Relaxed crystal structures

Y2CrMnC4 (Pmn21), relaxed in r2SCAN:
{"group": "Pmn2_1", "cell": {"a": 3.499, "b": 5.296, "c": 10.34}, "sites": [["Y", "2a", 0, 0.8555, 0.143], ["Y", "2a", 0, 0.35, 0.3669], ["Cr", "2a", 0, 0.1594, 0.8942], ["Mn", "2a", 0, 0.6554, 0.6126], ["C", "2a", 0, 0.8866, 0.7571], ["C", "2a", 0, 0.3845, 0.7566], ["C", "2a", 0, 0.4467, 0.0297], ["C", "2a", 0, 0.938, 0.4738]]}

Y2CrMnC4 (Pmm2), relaxed in r2SCAN:
{"group": "Pmm2", "cell": {"a": 3.554, "b": 4.691, "c": 6.161}, "sites": [["Y", "1a", 0, 0, 0], ["Y", "1b", 0, 0.5, 0.5047], ["Cr", "1c", 0.5, 0, 0.597], ["Mn", "1d", 0.5, 0.5, 0.0995], ["C", "2h", 0.5, 0.1525, 0.285], ["C", "2h", 0.5, 0.6507, 0.7885]]}

ScZr3Cr8Al6C6 (Cm), relaxed in r2SCAN:
{"group": "Cm", "cell": {"a": 5.224, "b": 9.06, "c": 12.927, "beta": 89.97}, "sites": [["Zr", "2a", 0.3333, 0, 0.11], ["Zr", "2a", 0.6574, 0, 0.8848], ["Zr", "2a", 0.335, 0, 0.3847], ["Sc", "2a", 0.6556, 0, 0.6092], ["Cr", "4b", 0.3245, 0.3367, 0.073], ["Cr", "4b", 0.6661, 0.3367, 0.9213], ["Cr", "4b", 0.3225, 0.3383, 0.4217], ["Cr", "4b", 0.6659, 0.3375, 0.572], ["Al", "2a", 0.8163, 0, 0.2472], ["Al", "4b", 0.581, 0.2553, 0.2476], ["Al", "2a", 0.1748, 0, 0.7472], ["Al", "4b", 0.4091, 0.2554, 0.7469], ["C", "2a", -0.0045, 0, -0.003], ["C", "4b", -0.0049, 0.3271, -0.003], ["C", "2a", -0.005, 0, 0.4975], ["C", "4b", -0.0062, 0.3263, 0.4972]]}

YTh3Cr8Al6C6 (Cm), relaxed in r2SCAN:
{"group": "Cm", "cell": {"a": 5.468, "b": 9.467, "c": 13.634, "beta": 89.97}, "sites": [["Th", "2a", 0.338, 0, 0.12], ["Th", "2a", 0.6556, 0, 0.8807], ["Th", "2a", 0.3395, 0, 0.3861], ["Y", "2a", 0.6546, 0, 0.6185], ["Cr", "4b", 0.3274, 0.3376, 0.0735], ["Cr", "4b", 0.6667, 0.3375, 0.926], ["Cr", "4b", 0.3232, 0.3396, 0.433], ["Cr", "4b", 0.6652, 0.338, 0.5753], ["Al", "2a", 0.8372, 0, 0.2535], ["Al", "4b", 0.5853, 0.2513, 0.2531], ["Al", "2a", 0.1592, 0, 0.7475], ["Al", "4b", 0.4083, 0.2522, 0.7474], ["C", "2a", -0.0028, 0, 0.0001], ["C", "4b", -0.0029, 0.3199, 0.0002], ["C", "2a", -0.0068, 0, 0.5046], ["C", "4b", -0.0048, 0.3194, 0.5051]]}

YTh3Cr8Al6C6 (Cm), relaxed in PBEsol:
{"group": "Cm", "cell": {"a": 5.359, "b": 9.345, "c": 13.408, "beta": 89.85}, "sites": [["Th", "2a", 0.338, 0, 0.12], ["Th", "2a", 0.6489, 0, 0.8771], ["Th", "2a", 0.3375, 0, 0.3822], ["Y", "2a", 0.6476, 0, 0.6191], ["Cr", "4b", 0.3234, 0.3389, 0.0671], ["Cr", "4b", 0.6651, 0.3392, 0.9279], ["Cr", "4b", 0.3196, 0.3399, 0.4357], ["Cr", "4b", 0.6615, 0.3398, 0.5704], ["Al", "2a", 0.8365, 0, 0.2515], ["Al", "4b", 0.5836, 0.2507, 0.2512], ["Al", "2a", 0.1526, 0, 0.7451], ["Al", "4b", 0.4043, 0.2514, 0.7447], ["C", "2a", -0.0058, 0, -0.0021], ["C", "4b", -0.0058, 0.3169, -0.0022], ["C", "2a", -0.0128, 0, 0.5041], ["C", "4b", -0.0081, 0.3186, 0.5042]]}

Y2Th2Cr8Al5GeC6 (Amm2), relaxed in r2SCAN:
{"group": "Amm2", "cell": {"a": 13.495, "b": 9.422, "c": 5.417}, "sites": [["Y", "4c", 0.1299, 0, 0.34], ["Th", "4c", 0.3646, 0, 0.6571], ["Cr", "8f", 0.1711, 0.3369, 0.3317], ["Cr", "8f", 0.3175, 0.3389, 0.6721], ["Ge", "2a", 0, 0, 0.8258], ["Al", "4d", 0, 0.2545, 0.5845], ["Al", "2b", 0.5, 0, 0.159], ["Al", "4e", 0.5, 0.2512, 0.4111], ["C", "4c", 0.2438, 0, 0.0011], ["C", "8f", 0.2434, 0.3198, 0.0006]]}

LuTh3Cr8Al6C6 (Cm), relaxed in r2SCAN:
{"group": "Cm", "cell": {"a": 5.452, "b": 9.441, "c": 13.586, "beta": 89.93}, "sites": [["Th", "2a", 0.338, 0, 0.12], ["Th", "2a", 0.656, 0, 0.8793], ["Th", "2a", 0.3385, 0, 0.3873], ["Lu", "2a", 0.6542, 0, 0.6166], ["Cr", "4b", 0.3274, 0.3376, 0.0732], ["Cr", "4b", 0.6672, 0.3375, 0.9249], ["Cr", "4b", 0.3236, 0.3388, 0.4346], ["Cr", "4b", 0.6654, 0.3383, 0.577], ["Al", "2a", 0.8367, 0, 0.2542], ["Al", "4b", 0.5851, 0.2512, 0.2538], ["Al", "2a", 0.1606, 0, 0.7462], ["Al", "4b", 0.4086, 0.2525, 0.7459], ["C", "2a", -0.0026, 0, -0.0006], ["C", "4b", -0.0026, 0.3201, -0.0004], ["C", "2a", -0.0094, 0, 0.5073], ["C", "4b", -0.0034, 0.321, 0.5078]]}

Y3ZrCr6Mn2Al6C6 (Cm), relaxed in r2SCAN:
{"group": "Cm", "cell": {"a": 5.36, "b": 9.263, "c": 13.129, "beta": 90.01}, "sites": [["Y", "2a", 0.34, 0, 0.119], ["Y", "2a", 0.6566, 0, 0.8816], ["Y", "2a", 0.3361, 0, 0.387], ["Zr", "2a", 0.6577, 0, 0.6126], ["Cr", "4b", 0.3255, 0.3395, 0.0746], ["Cr", "4b", 0.6707, 0.3395, 0.9278], ["Cr", "4b", 0.3285, 0.3341, 0.4323], ["Mn", "4b", 0.6696, 0.3444, 0.5788], ["Al", "2a", 0.8297, 0, 0.2545], ["Al", "4b", 0.5846, 0.2528, 0.2543], ["Al", "2a", 0.1667, 0, 0.7506], ["Al", "4b", 0.411, 0.2536, 0.7487], ["C", "2a", -0.0021, 0, 0.0009], ["C", "4b", -0.0016, 0.3198, 0.0003], ["C", "2a", -0.0189, 0, 0.5037], ["C", "4b", 0.0052, 0.3224, 0.5077]]}

NdY2ZrCr6Mn2Al6C6 (Cm), relaxed in r2SCAN:
{"group": "Cm", "cell": {"a": 5.384, "b": 9.305, "c": 13.21, "beta": 89.95}, "sites": [["Y", "2a", 0.34, 0, 0.118], ["Nd", "2a", 0.656, 0, 0.8756], ["Y", "2a", 0.3346, 0, 0.3842], ["Zr", "2a", 0.6552, 0, 0.6077], ["Cr", "4b", 0.3239, 0.3401, 0.0743], ["Cr", "4b", 0.6695, 0.3393, 0.9277], ["Cr", "4b", 0.3268, 0.3341, 0.4293], ["Mn", "4b", 0.6677, 0.3446, 0.574], ["Al", "2a", 0.8284, 0, 0.2528], ["Al", "4b", 0.5835, 0.2531, 0.2525], ["Al", "2a", 0.1626, 0, 0.7453], ["Al", "4b", 0.4095, 0.2527, 0.7429], ["C", "2a", -0.0008, 0, 0.0016], ["C", "4b", -0.0039, 0.3178, 0.0013], ["C", "2a", -0.0216, 0, 0.4996], ["C", "4b", 0.0033, 0.3225, 0.5037]]}
